Relaxed structures from a DFT study of Os on Ir's site at the 1/2⟨110⟩ edge dislocation in Ir (Fm-3m)

They can include metastable forms and reference structures, such as a clean host or a free molecule. Learned potentials proposed many of the starting structures, and made any amorphous part.

The defect in the dipole's cell (Ir743Os), relaxed in PBEsol with the first 506 atoms held:
744
Lattice="42.242 0 0 0.0701 26.5451 2.3458 0 0 9.383" pbc="T T T"
Ir 19.674 1.133 0.743
Ir 2.668 1.22 0.73
Ir 16.853 1.278 0.72
Ir 5.489 1.352 0.706
Ir 8.315 1.439 0.677
Ir 11.181 1.449 0.669
Ir 14.026 1.4 0.69
Ir 28.224 7.383 0.734
Ir 30.926 7.353 0.733
Ir 33.63 7.372 0.733
Ir 36.332 7.435 0.734
Ir 25.526 7.457 0.736
Ir 39.026 7.532 0.736
Ir 22.84 7.565 0.741
Ir 41.702 7.654 0.747
Ir 22.484 0.992 0.763
Ir 42.103 1.085 0.75
Ir 20.177 7.7 0.76
Ir 2.107 7.796 0.775
Ir 17.555 7.863 0.803
Ir 4.707 7.96 0.83
Ir 7.276 8.044 0.896
Ir 9.841 8.022 0.949
Ir 12.414 8.031 0.931
Ir 14.977 8.009 0.867
Ir 6.8 3.602 1.431
Ir 9.733 3.622 1.377
Ir 12.665 3.618 1.392
Ir 23.969 3.109 1.533
Ir 21.181 3.238 1.515
Ir 40.616 3.198 1.523
Ir 1.162 3.329 1.503
Ir 18.383 3.382 1.49
Ir 3.962 3.468 1.474
Ir 15.565 3.534 1.456
Ir 26.924 9.634 1.507
Ir 29.598 9.582 1.502
Ir 32.273 9.576 1.502
Ir 34.949 9.616 1.505
Ir 24.257 9.728 1.515
Ir 37.622 9.698 1.511
Ir 40.283 9.813 1.522
Ir 0.686 9.95 1.541
Ir 21.604 9.854 1.529
Ir 21.813 16.566 1.547
Ir 18.97 10.005 1.554
Ir 3.313 10.1 1.57
Ir 5.931 10.223 1.606
Ir 13.737 10.248 1.623
Ir 16.351 10.158 1.589
Ir 8.541 10.271 1.633
Ir 11.137 10.272 1.638
Ir 0.492 16.664 1.564
Ir 19.172 16.71 1.567
Ir 3.149 16.787 1.577
Ir 16.514 16.827 1.579
Ir 5.818 16.881 1.584
Ir 8.494 16.936 1.588
Ir 11.169 16.945 1.59
Ir 13.844 16.908 1.586
Ir 8.284 5.759 2.011
Ir 11.192 5.761 1.983
Ir 14.15 5.728 2.069
Ir 17.116 5.632 2.23
Ir 5.264 5.703 2.182
Ir 30.916 5.138 2.314
Ir 25.435 5.249 2.306
Ir 28.178 5.171 2.312
Ir 33.652 5.159 2.313
Ir 36.393 5.227 2.308
Ir 39.138 5.327 2.3
Ir 22.684 5.359 2.296
Ir 41.892 5.447 2.288
Ir 19.923 5.49 2.277
Ir 2.424 5.579 2.26
Ir 25.635 11.898 2.285
Ir 22.99 12.017 2.301
Ir 38.904 11.98 2.296
Ir 41.544 12.115 2.315
Ir 20.355 12.164 2.323
Ir 1.937 12.261 2.339
Ir 20.597 18.867 2.339
Ir 21.048 25.434 2.341
Ir 1.424 25.523 2.329
Ir 4.221 25.648 2.309
Ir 18.241 25.573 2.321
Ir 7.017 25.749 2.291
Ir 15.44 25.696 2.301
Ir 9.823 25.798 2.282
Ir 12.638 25.779 2.285
Ir 17.726 12.317 2.352
Ir 4.569 12.395 2.368
Ir 15.094 12.433 2.383
Ir 7.204 12.476 2.398
Ir 9.835 12.503 2.415
Ir 12.462 12.49 2.409
Ir 1.739 18.95 2.353
Ir 17.926 18.993 2.353
Ir 4.428 19.056 2.357
Ir 7.128 19.131 2.358
Ir 15.235 19.091 2.356
Ir 9.832 19.166 2.358
Ir 12.534 19.152 2.358
Ir 6.901 1.404 3.036
Ir 12.611 1.437 3.022
Ir 9.741 1.451 3.015
Ir 21.08 1.062 3.099
Ir 1.263 1.153 3.086
Ir 18.266 1.205 3.077
Ir 4.078 1.289 3.065
Ir 15.44 1.345 3.052
Ir 26.874 7.415 3.08
Ir 29.575 7.362 3.079
Ir 32.278 7.357 3.079
Ir 34.981 7.399 3.079
Ir 24.181 7.507 3.083
Ir 37.68 7.48 3.08
Ir 21.505 7.63 3.094
Ir 40.367 7.59 3.086
Ir 0.788 7.722 3.104
Ir 18.86 7.777 3.123
Ir 3.413 7.877 3.145
Ir 21.742 14.33 3.109
Ir 0.554 14.429 3.126
Ir 19.109 14.479 3.132
Ir 3.196 14.561 3.144
Ir 16.465 14.604 3.149
Ir 19.435 21.139 3.143
Ir 2.979 21.211 3.135
Ir 5.723 21.307 3.128
Ir 13.938 21.339 3.125
Ir 16.682 21.254 3.132
Ir 8.463 21.368 3.123
Ir 11.2 21.38 3.123
Ir 16.264 7.949 3.179
Ir 5.994 8.019 3.209
Ir 13.695 8.034 3.247
Ir 5.849 14.661 3.157
Ir 8.505 14.715 3.168
Ir 11.159 14.723 3.171
Ir 13.813 14.687 3.163
Ir 8.557 8.041 3.273
Ir 11.129 8.018 3.297
Ir 8.262 3.624 3.741
Ir 11.193 3.619 3.722
Ir 19.783 3.308 3.849
Ir 2.56 3.398 3.836
Ir 5.374 3.54 3.803
Ir 16.979 3.456 3.82
Ir 14.134 3.597 3.773
Ir 28.261 9.602 3.85
Ir 30.936 9.573 3.847
Ir 33.611 9.59 3.849
Ir 25.36 3.052 3.886
Ir 39.225 3.137 3.877
Ir 22.576 3.172 3.871
Ir 42.009 3.262 3.859
Ir 25.59 9.676 3.856
Ir 36.286 9.652 3.853
Ir 22.928 9.787 3.867
Ir 38.954 9.752 3.861
Ir 20.285 9.927 3.886
Ir 41.608 9.879 3.876
Ir 2.001 10.024 3.9
Ir 17.659 10.085 3.916
Ir 4.623 10.17 3.934
Ir 20.495 16.641 3.904
Ir 1.818 16.728 3.917
Ir 4.482 16.838 3.927
Ir 17.845 16.773 3.92
Ir 7.156 16.914 3.933
Ir 9.832 16.946 3.935
Ir 12.507 16.933 3.934
Ir 15.18 16.873 3.929
Ir 1.507 23.342 3.911
Ir 20.944 23.258 3.926
Ir 18.154 23.39 3.906
Ir 4.286 23.459 3.897
Ir 7.058 23.548 3.886
Ir 15.374 23.501 3.892
Ir 9.83 23.593 3.882
Ir 12.601 23.575 3.884
Ir 15.043 10.213 3.953
Ir 7.238 10.257 3.968
Ir 9.84 10.274 3.984
Ir 12.435 10.265 3.979
Ir 9.744 5.763 4.33
Ir 6.777 5.737 4.43
Ir 12.648 5.752 4.35
Ir 15.676 5.691 4.517
Ir 24.061 5.301 4.647
Ir 37.765 5.274 4.65
Ir 21.305 5.423 4.634
Ir 40.514 5.385 4.641
Ir 1.031 5.513 4.623
Ir 3.833 5.646 4.58
Ir 18.526 5.561 4.604
Ir 24.311 11.953 4.638
Ir 5.619 25.703 4.646
Ir 14.04 25.745 4.637
Ir 8.418 25.781 4.63
Ir 11.232 25.798 4.628
Ir 29.547 5.148 4.66
Ir 32.284 5.142 4.66
Ir 26.807 5.205 4.655
Ir 35.022 5.188 4.657
Ir 40.225 12.045 4.651
Ir 21.671 12.089 4.657
Ir 0.62 12.187 4.672
Ir 19.04 12.241 4.683
Ir 3.253 12.332 4.699
Ir 5.886 12.443 4.729
Ir 16.41 12.382 4.713
Ir 13.778 12.468 4.744
Ir 19.265 18.933 4.693
Ir 3.081 19.006 4.701
Ir 16.582 19.046 4.701
Ir 5.777 19.098 4.703
Ir 13.885 19.127 4.703
Ir 8.48 19.154 4.704
Ir 11.183 19.165 4.704
Ir 22.454 25.363 4.698
Ir 19.644 25.504 4.677
Ir 42.266 25.457 4.684
Ir 2.823 25.587 4.665
Ir 16.84 25.638 4.656
Ir 8.52 12.495 4.755
Ir 11.148 12.501 4.761
Ir 19.675 1.132 5.434
Ir 42.103 1.085 5.442
Ir 2.668 1.22 5.422
Ir 16.853 1.279 5.411
Ir 5.489 1.353 5.398
Ir 8.315 1.439 5.369
Ir 11.181 1.449 5.36
Ir 14.027 1.4 5.381
Ir 28.224 7.383 5.425
Ir 30.926 7.353 5.424
Ir 33.63 7.372 5.425
Ir 36.332 7.435 5.425
Ir 25.526 7.457 5.427
Ir 39.026 7.532 5.428
Ir 22.84 7.565 5.433
Ir 41.702 7.653 5.439
Ir 23.057 14.252 5.441
Ir 22.484 0.992 5.455
Ir 20.177 7.7 5.451
Ir 2.107 7.796 5.467
Ir 17.555 7.863 5.494
Ir 4.706 7.96 5.521
Ir 20.427 14.406 5.467
Ir 41.478 14.357 5.46
Ir 1.874 14.498 5.481
Ir 17.789 14.546 5.487
Ir 4.521 14.617 5.497
Ir 7.177 14.694 5.509
Ir 9.832 14.725 5.517
Ir 12.485 14.711 5.514
Ir 15.139 14.652 5.502
Ir 20.814 21.075 5.497
Ir 1.604 21.155 5.486
Ir 18.057 21.2 5.483
Ir 4.352 21.263 5.477
Ir 7.094 21.343 5.471
Ir 15.309 21.3 5.474
Ir 9.832 21.38 5.468
Ir 12.568 21.366 5.469
Ir 7.276 8.044 5.588
Ir 9.841 8.022 5.641
Ir 12.414 8.031 5.622
Ir 14.977 8.009 5.559
Ir 15.564 3.534 6.148
Ir 6.8 3.602 6.122
Ir 9.733 3.622 6.068
Ir 12.665 3.618 6.084
Ir 23.969 3.109 6.225
Ir 21.181 3.238 6.207
Ir 40.616 3.198 6.214
Ir 1.162 3.329 6.194
Ir 18.384 3.381 6.181
Ir 3.962 3.468 6.166
Ir 26.924 9.634 6.198
Ir 29.598 9.582 6.194
Ir 32.273 9.576 6.193
Ir 34.949 9.616 6.197
Ir 24.257 9.728 6.206
Ir 37.622 9.698 6.203
Ir 40.283 9.813 6.213
Ir 0.686 9.95 6.232
Ir 21.604 9.854 6.221
Ir 18.97 10.005 6.245
Ir 21.813 16.566 6.238
Ir 2.897 23.403 6.249
Ir 16.763 23.449 6.244
Ir 5.673 23.508 6.236
Ir 13.988 23.544 6.232
Ir 8.444 23.577 6.229
Ir 11.215 23.592 6.228
Ir 3.313 10.1 6.262
Ir 5.931 10.223 6.298
Ir 13.737 10.248 6.314
Ir 16.351 10.158 6.28
Ir 8.541 10.271 6.324
Ir 11.137 10.272 6.33
Ir 0.492 16.664 6.256
Ir 19.172 16.71 6.259
Ir 3.149 16.787 6.269
Ir 16.514 16.827 6.271
Ir 5.818 16.881 6.276
Ir 8.494 16.936 6.28
Ir 11.169 16.945 6.281
Ir 13.844 16.908 6.277
Ir 19.548 23.326 6.261
Ir 8.284 5.759 6.702
Ir 11.192 5.761 6.675
Ir 14.15 5.728 6.76
Ir 17.116 5.632 6.922
Ir 5.264 5.703 6.873
Ir 30.916 5.138 7.006
Ir 25.435 5.249 6.998
Ir 28.178 5.17 7.004
Ir 33.652 5.159 7.005
Ir 36.393 5.227 7
Ir 39.138 5.327 6.992
Ir 22.684 5.359 6.987
Ir 41.892 5.447 6.98
Ir 19.923 5.49 6.968
Ir 2.424 5.579 6.952
Ir 25.635 11.898 6.976
Ir 22.99 12.017 6.993
Ir 38.904 11.98 6.988
Ir 41.544 12.115 7.006
Ir 20.355 12.164 7.015
Ir 1.936 12.261 7.031
Ir 17.726 12.317 7.043
Ir 20.597 18.867 7.031
Ir 1.739 18.95 7.044
Ir 17.926 18.993 7.044
Ir 4.428 19.056 7.048
Ir 7.128 19.131 7.049
Ir 15.235 19.091 7.048
Ir 9.832 19.166 7.05
Ir 12.534 19.152 7.049
Ir 21.048 25.434 7.033
Ir 1.424 25.523 7.02
Ir 4.221 25.648 7.001
Ir 18.241 25.573 7.013
Ir 7.017 25.749 6.983
Ir 15.441 25.696 6.992
Ir 9.823 25.798 6.973
Ir 12.638 25.779 6.977
Ir 4.569 12.395 7.059
Ir 15.094 12.433 7.075
Ir 7.204 12.476 7.089
Ir 9.835 12.503 7.106
Ir 12.462 12.49 7.101
Ir 15.44 1.345 7.743
Ir 6.901 1.405 7.728
Ir 12.611 1.437 7.714
Ir 9.741 1.451 7.706
Ir 21.08 1.062 7.791
Ir 1.264 1.153 7.778
Ir 18.266 1.205 7.769
Ir 4.078 1.289 7.756
Ir 26.874 7.415 7.772
Ir 29.575 7.362 7.77
Ir 32.278 7.357 7.77
Ir 34.981 7.399 7.771
Ir 24.181 7.507 7.775
Ir 37.68 7.48 7.772
Ir 21.505 7.63 7.786
Ir 40.367 7.59 7.777
Ir 0.788 7.722 7.796
Ir 18.86 7.777 7.815
Ir 3.413 7.877 7.837
Ir 21.742 14.33 7.801
Ir 0.554 14.429 7.817
Ir 19.109 14.479 7.824
Ir 3.196 14.561 7.835
Ir 16.465 14.604 7.841
Ir 5.849 14.661 7.849
Ir 19.435 21.139 7.835
Ir 2.979 21.211 7.827
Ir 5.723 21.307 7.819
Ir 13.938 21.339 7.817
Ir 16.682 21.254 7.824
Ir 8.463 21.368 7.815
Ir 11.2 21.38 7.814
Ir 16.264 7.949 7.87
Ir 5.994 8.019 7.9
Ir 13.695 8.034 7.938
Ir 8.505 14.715 7.86
Ir 11.159 14.723 7.863
Ir 13.813 14.687 7.855
Ir 8.558 8.041 7.964
Ir 11.129 8.018 7.988
Ir 8.262 3.625 8.433
Ir 11.194 3.619 8.413
Ir 19.783 3.308 8.541
Ir 2.56 3.398 8.527
Ir 5.374 3.54 8.494
Ir 16.979 3.456 8.511
Ir 14.134 3.597 8.465
Ir 28.261 9.602 8.542
Ir 30.935 9.573 8.539
Ir 33.611 9.59 8.54
Ir 25.59 9.676 8.547
Ir 36.286 9.652 8.545
Ir 25.359 3.052 8.578
Ir 39.225 3.137 8.568
Ir 22.576 3.172 8.562
Ir 42.009 3.262 8.551
Ir 22.928 9.787 8.558
Ir 38.954 9.752 8.553
Ir 20.285 9.927 8.577
Ir 41.608 9.879 8.567
Ir 2.001 10.024 8.591
Ir 17.659 10.085 8.608
Ir 4.623 10.17 8.625
Ir 15.043 10.213 8.644
Ir 20.495 16.641 8.596
Ir 1.818 16.728 8.609
Ir 4.482 16.838 8.619
Ir 17.845 16.773 8.612
Ir 7.156 16.914 8.624
Ir 9.832 16.946 8.627
Ir 12.507 16.933 8.625
Ir 15.18 16.873 8.62
Ir 1.507 23.342 8.603
Ir 20.944 23.258 8.617
Ir 18.154 23.39 8.598
Ir 4.286 23.459 8.588
Ir 7.058 23.548 8.577
Ir 15.374 23.501 8.583
Ir 9.83 23.593 8.574
Ir 12.601 23.575 8.575
Ir 7.238 10.257 8.659
Ir 9.84 10.274 8.675
Ir 12.435 10.265 8.671
Ir 9.744 5.764 9.022
Ir 12.648 5.752 9.041
Ir 6.776 5.737 9.122
Ir 15.676 5.691 9.209
Ir 26.807 5.205 9.347
Ir 35.022 5.188 9.348
Ir 24.061 5.301 9.339
Ir 37.765 5.274 9.342
Ir 21.305 5.423 9.326
Ir 40.515 5.385 9.332
Ir 1.031 5.513 9.315
Ir 3.833 5.646 9.271
Ir 18.526 5.561 9.295
Ir 24.311 11.953 9.33
Ir 40.225 12.045 9.342
Ir 21.671 12.089 9.349
Ir 16.84 25.638 9.348
Ir 5.619 25.703 9.337
Ir 14.04 25.745 9.329
Ir 8.418 25.781 9.322
Ir 11.232 25.798 9.319
Ir 29.547 5.148 9.351
Ir 32.284 5.142 9.352
Ir 0.62 12.187 9.363
Ir 19.04 12.241 9.374
Ir 3.253 12.332 9.39
Ir 5.886 12.443 9.421
Ir 16.41 12.382 9.404
Ir 8.52 12.495 9.446
Ir 13.777 12.468 9.436
Ir 19.265 18.933 9.385
Ir 3.081 19.006 9.393
Ir 16.582 19.046 9.392
Ir 5.777 19.098 9.395
Ir 13.885 19.127 9.395
Ir 8.48 19.154 9.395
Ir 11.183 19.165 9.395
Ir 22.454 25.363 9.389
Ir 19.644 25.504 9.369
Ir 42.266 25.457 9.375
Ir 2.823 25.587 9.356
Ir 11.148 12.501 9.452
Ir 23.057 14.252 10.132
Ir 20.427 14.406 10.159
Ir 41.478 14.357 10.152
Ir 1.874 14.498 10.172
Ir 17.789 14.546 10.179
Ir 4.521 14.617 10.188
Ir 7.177 14.694 10.201
Ir 9.832 14.725 10.209
Ir 12.485 14.711 10.206
Ir 15.139 14.652 10.194
Ir 20.814 21.075 10.189
Ir 1.604 21.155 10.178
Ir 18.057 21.2 10.175
Ir 4.352 21.263 10.168
Ir 7.094 21.343 10.162
Ir 15.309 21.3 10.166
Ir 9.832 21.38 10.16
Ir 12.568 21.366 10.161
Ir 2.897 23.403 10.941
Ir 16.763 23.449 10.936
Ir 5.673 23.508 10.928
Ir 13.988 23.544 10.924
Ir 8.444 23.577 10.92
Ir 11.215 23.592 10.92
Ir 19.548 23.326 10.952
Ir 30.891 0.723 0.812
Ir 33.709 0.749 0.808
Ir 28.083 0.763 0.804
Ir 36.506 0.832 0.79
Ir 25.284 0.86 0.784
Ir 39.301 0.952 0.769
Ir 26.748 3.001 1.547
Ir 37.834 3.076 1.538
Ir 27.053 16.294 1.477
Ir 29.662 16.258 1.453
Ir 32.255 16.254 1.454
Ir 34.857 16.275 1.47
Ir 24.437 16.409 1.514
Ir 37.475 16.369 1.506
Ir 40.097 16.52 1.541
Ir 29.518 2.94 1.555
Ir 32.291 2.93 1.557
Ir 35.064 2.985 1.551
Ir 30.966 18.532 2.121
Ir 25.826 18.547 2.247
Ir 28.394 18.485 2.172
Ir 33.538 18.504 2.157
Ir 36.102 18.513 2.233
Ir 28.289 11.824 2.271
Ir 30.943 11.796 2.264
Ir 33.597 11.811 2.269
Ir 36.253 11.872 2.281
Ir 23.235 18.714 2.305
Ir 38.683 18.671 2.297
Ir 41.315 18.821 2.336
Ir 40.863 25.389 2.348
Ir 29.509 25.082 2.418
Ir 32.388 25.087 2.434
Ir 35.233 25.132 2.397
Ir 26.691 25.151 2.391
Ir 38.043 25.245 2.368
Ir 23.862 25.291 2.364
Ir 29.637 14.027 3.024
Ir 32.263 14.022 3.022
Ir 27.005 14.074 3.047
Ir 34.895 14.054 3.041
Ir 26.683 0.806 3.141
Ir 35.108 0.784 3.147
Ir 23.885 0.924 3.12
Ir 37.903 0.889 3.126
Ir 40.701 1.018 3.106
Ir 37.529 14.143 3.072
Ir 24.372 14.18 3.079
Ir 40.162 14.283 3.101
Ir 0.226 21.094 3.146
Ir 29.486 0.737 3.157
Ir 32.304 0.727 3.156
Ir 36.889 20.826 3.226
Ir 25.018 20.866 3.225
Ir 22.199 21.005 3.164
Ir 39.7 20.964 3.174
Ir 28.013 20.78 3.388
Ir 33.812 20.776 3.424
Ir 30.969 20.768 3.454
Ir 25.746 16.341 3.841
Ir 28.359 16.267 3.807
Ir 30.957 16.252 3.797
Ir 33.554 16.253 3.806
Ir 36.165 16.313 3.833
Ir 30.906 2.927 3.902
Ir 28.132 2.965 3.899
Ir 33.677 2.951 3.901
Ir 36.449 3.027 3.892
Ir 38.784 16.444 3.87
Ir 23.127 16.487 3.877
Ir 41.414 16.594 3.9
Ir 40.961 23.213 3.931
Ir 29.484 22.9 4.049
Ir 35.331 22.925 3.994
Ir 26.573 22.96 3.989
Ir 23.743 23.113 3.953
Ir 38.159 23.072 3.96
Ir 32.397 22.918 4.083
Ir 29.675 18.505 4.485
Ir 32.25 18.49 4.486
Ir 34.814 18.487 4.537
Ir 29.616 11.804 4.612
Ir 32.269 11.798 4.611
Ir 34.925 11.836 4.62
Ir 26.962 11.855 4.623
Ir 37.58 11.92 4.634
Ir 27.11 18.498 4.555
Ir 24.536 18.625 4.623
Ir 37.386 18.583 4.614
Ir 39.993 18.749 4.666
Ir 21.922 18.795 4.672
Ir 0.402 18.889 4.692
Ir 25.277 25.216 4.721
Ir 36.635 25.181 4.729
Ir 39.457 25.32 4.703
Ir 28.105 25.104 4.755
Ir 30.943 25.077 4.774
Ir 33.822 25.09 4.76
Ir 28.321 14.045 5.378
Ir 30.949 14.019 5.367
Ir 33.578 14.03 5.376
Ir 25.688 14.118 5.41
Ir 36.212 14.091 5.402
Ir 38.846 14.21 5.433
Ir 30.896 0.722 5.505
Ir 33.707 0.748 5.5
Ir 28.084 0.763 5.496
Ir 36.504 0.83 5.482
Ir 25.284 0.862 5.476
Ir 39.302 0.953 5.461
Ir 23.6 20.934 5.531
Ir 38.288 20.895 5.542
Ir 41.09 21.029 5.501
Ir 26.5 20.816 5.649
Ir 35.392 20.789 5.671
Ir 29.484 20.764 5.793
Ir 32.381 20.758 5.798
Ir 32.254 16.248 6.144
Ir 29.659 16.256 6.145
Ir 29.519 2.938 6.247
Ir 32.291 2.932 6.248
Ir 26.746 3.003 6.239
Ir 35.063 2.984 6.242
Ir 37.835 3.078 6.23
Ir 27.053 16.293 6.168
Ir 34.859 16.273 6.161
Ir 24.437 16.409 6.205
Ir 37.475 16.369 6.198
Ir 40.097 16.52 6.232
Ir 25.151 23.035 6.314
Ir 36.748 22.998 6.325
Ir 39.563 23.142 6.289
Ir 22.343 23.187 6.283
Ir 0.114 23.28 6.266
Ir 28.017 22.914 6.374
Ir 30.942 22.904 6.415
Ir 33.881 22.893 6.385
Ir 30.961 18.507 6.817
Ir 33.536 18.477 6.849
Ir 25.825 18.547 6.936
Ir 28.391 18.487 6.867
Ir 36.1 18.515 6.925
Ir 28.289 11.825 6.963
Ir 30.943 11.796 6.955
Ir 33.597 11.812 6.96
Ir 36.253 11.873 6.973
Ir 23.236 18.715 6.997
Ir 38.683 18.668 6.988
Ir 41.314 18.822 7.028
Ir 40.861 25.388 7.039
Ir 29.521 25.08 7.116
Ir 32.392 25.078 7.108
Ir 35.222 25.124 7.095
Ir 26.688 25.155 7.083
Ir 23.866 25.289 7.055
Ir 38.049 25.25 7.062
Ir 29.636 14.027 7.716
Ir 32.263 14.021 7.715
Ir 27.004 14.074 7.739
Ir 34.895 14.054 7.733
Ir 29.487 0.734 7.846
Ir 32.303 0.729 7.85
Ir 26.684 0.806 7.833
Ir 35.107 0.782 7.836
Ir 23.885 0.924 7.811
Ir 37.902 0.888 7.817
Ir 40.701 1.018 7.797
Ir 37.53 14.143 7.764
Ir 24.372 14.18 7.771
Ir 40.162 14.283 7.793
Ir 0.226 21.094 7.837
Ir 36.864 20.828 7.942
Ir 25.011 20.865 7.908
Ir 22.199 21.006 7.856
Ir 39.699 20.961 7.86
Ir 28.026 20.779 8.107
Ir 33.83 20.757 8.118
Ir 30.954 20.757 8.151
Ir 30.958 16.249 8.489
Ir 25.745 16.342 8.532
Ir 28.358 16.264 8.5
Ir 33.554 16.255 8.498
Ir 36.167 16.31 8.525
Ir 30.905 2.927 8.593
Ir 28.133 2.965 8.59
Ir 33.678 2.951 8.592
Ir 36.448 3.027 8.582
Ir 38.785 16.443 8.561
Ir 23.127 16.488 8.569
Ir 41.414 16.594 8.591
Ir 23.742 23.114 8.643
Ir 40.96 23.213 8.622
Ir 35.324 22.923 8.698
Ir 26.57 22.959 8.681
Ir 38.16 23.069 8.652
Ir 29.486 22.903 8.753
Ir 32.404 22.891 8.763
Ir 27.112 18.498 9.247
Ir 29.674 18.492 9.181
Ir 32.255 18.529 9.161
Ir 34.822 18.477 9.233
Ir 29.617 11.805 9.304
Ir 32.269 11.798 9.303
Ir 34.924 11.837 9.312
Ir 26.962 11.856 9.315
Ir 37.579 11.921 9.326
Ir 24.537 18.628 9.316
Ir 37.39 18.581 9.305
Ir 39.994 18.749 9.358
Ir 21.922 18.794 9.363
Ir 0.404 18.888 9.383
Ir 28.101 25.104 9.446
Ir 25.277 25.217 9.414
Ir 36.635 25.179 9.42
Ir 39.456 25.319 9.397
Ir 30.955 25.075 9.465
Ir 33.81 25.088 9.453
Ir 28.322 14.044 10.071
Ir 30.951 14.023 10.058
Ir 33.578 14.033 10.067
Ir 25.688 14.119 10.101
Ir 36.213 14.091 10.094
Ir 38.846 14.21 10.125
Ir 23.596 20.935 10.224
Ir 38.309 20.89 10.225
Ir 41.092 21.029 10.193
Ir 26.45 20.809 10.322
Ir 35.296 20.79 10.403
Ir 29.548 20.762 10.491
Os 32.377 20.752 10.492
Ir 25.145 23.039 11.007
Ir 36.746 22.986 11.011
Ir 39.564 23.143 10.981
Ir 22.342 23.188 10.975
Ir 0.114 23.28 10.958
Ir 28.006 22.897 11.057
Ir 30.993 22.903 11.102
Ir 33.825 22.897 11.082
